Relaxed structures from a DFT study of the gas-phase protolysis Ti(N(CH3)2)4 + HCOOH → Ti(N(CH3)2)3(HCOO) + HN(CH3)2

They can include metastable forms and fragments. Learned potentials proposed many of the starting structures.

A free molecule (7 C, 19 H, 3 N, 2 O and 1 Ti atoms, singlet), relaxed in ωB97X-D3(BJ):
32
pbc="F F F"
Ti -0.408 0.222 -0.307
C 0.838 -2.513 -0.837
H 0.3 -3.225 -1.492
H 1.922 -2.709 -0.95
H 0.56 -2.723 0.206
N 0.515 -1.146 -1.163
C 0.802 -0.751 -2.527
H 0.26 -1.376 -3.261
H 0.49 0.299 -2.698
H 1.884 -0.8 -2.753
C -0.575 -0.089 2.677
H 0.189 0.698 2.638
H -0.139 -0.968 3.192
H -1.42 0.27 3.295
N -1.012 -0.434 1.339
C -2.006 -1.498 1.335
H -1.613 -2.405 1.833
H -2.291 -1.763 0.308
H -2.924 -1.192 1.872
C 0.648 2.694 0.733
H 1.116 2.843 1.726
H 0.995 3.511 0.073
H -0.44 2.804 0.849
N 0.983 1.39 0.19
C 2.412 1.197 0.063
H 2.913 1.269 1.048
H 2.869 1.964 -0.593
H 2.626 0.204 -0.356
O -2.302 -0.175 -1.477
C -2.406 1.064 -1.628
H -3.267 1.496 -2.177
O -1.52 1.841 -1.157

The products' complex (9 C, 26 H, 4 N, 2 O and 1 Ti atoms, singlet), relaxed in ωB97X-D3(BJ):
42
pbc="F F F"
Ti -0.24 -0.224 0.216
C 0.289 -1.472 -2.41
H 0.847 -0.993 -3.24
H 1.012 -1.972 -1.751
H -0.353 -2.257 -2.857
N -0.5 -0.512 -1.663
C -1.61 -0.009 -2.444
H -2.132 -0.833 -2.968
H -2.363 0.469 -1.802
H -1.29 0.716 -3.221
C -1.059 2.973 0.892
H -1.946 2.637 1.443
H -1.227 4.01 0.549
H -0.206 2.962 1.584
N -0.788 2.067 -0.23
C 0.257 2.614 -1.106
H 0.464 1.903 -1.916
H -0.032 3.593 -1.53
H 1.178 2.739 -0.521
C 1.927 1.019 1.85
H 1.073 1.138 2.529
H 2.706 0.44 2.385
H 2.359 2.02 1.644
N 1.525 0.352 0.63
C 2.65 0.104 -0.245
H 2.327 -0.367 -1.183
H 3.395 -0.564 0.231
H 3.174 1.045 -0.509
C 0.805 -2.565 1.728
H 1.304 -3.503 1.412
H 0.236 -2.791 2.653
H 1.578 -1.827 1.978
N -0.057 -2.056 0.683
C -1.048 -3.031 0.273
H -1.671 -2.628 -0.538
H -1.722 -3.307 1.108
H -0.566 -3.964 -0.082
O -1.02 0.258 2.222
C -2.19 0.024 1.823
H -3.03 0.025 2.548
O -2.415 -0.213 0.606
H -1.641 1.978 -0.77

The reactants' complex (9 C, 26 H, 4 N, 2 O and 1 Ti atoms, singlet), relaxed in ωB97X-D3(BJ):
42
pbc="F F F"
Ti 0.067 0.185 -0.332
C 1.851 -2.005 -0.035
H 2.129 -2.43 0.948
H 0.883 -2.452 -0.319
H 2.601 -2.341 -0.778
N 1.757 -0.559 0.005
C 2.98 0.091 0.422
H 2.854 1.183 0.412
H 3.269 -0.209 1.447
H 3.818 -0.161 -0.257
C -1.684 0.201 -2.535
H -2.28 -0.67 -2.87
H -1.661 0.932 -3.367
H -2.226 0.671 -1.696
N -0.348 -0.187 -2.125
C 0.423 -0.824 -3.168
H -0.066 -1.752 -3.526
H 1.424 -1.08 -2.795
H 0.545 -0.157 -4.044
C -0.187 3.112 -1.057
H -0.444 2.7 -2.043
H 0.697 3.767 -1.182
H -1.025 3.75 -0.716
N 0.082 2.046 -0.119
C 0.46 2.51 1.206
H 1.37 3.138 1.167
H 0.67 1.661 1.878
H -0.345 3.111 1.668
C -2.09 -1.801 0.208
H -1.448 -2.389 -0.465
H -2.456 -2.48 1.002
H -2.969 -1.466 -0.374
N -1.35 -0.678 0.776
C -2.213 0.148 1.615
H -3.038 0.608 1.036
H -1.634 0.952 2.089
H -2.671 -0.452 2.425
O 0.908 -0.082 3.292
C 0.71 -1.272 3.418
H 1.19 -1.872 4.222
O -0.066 -2.016 2.661
H -0.489 -1.433 1.904
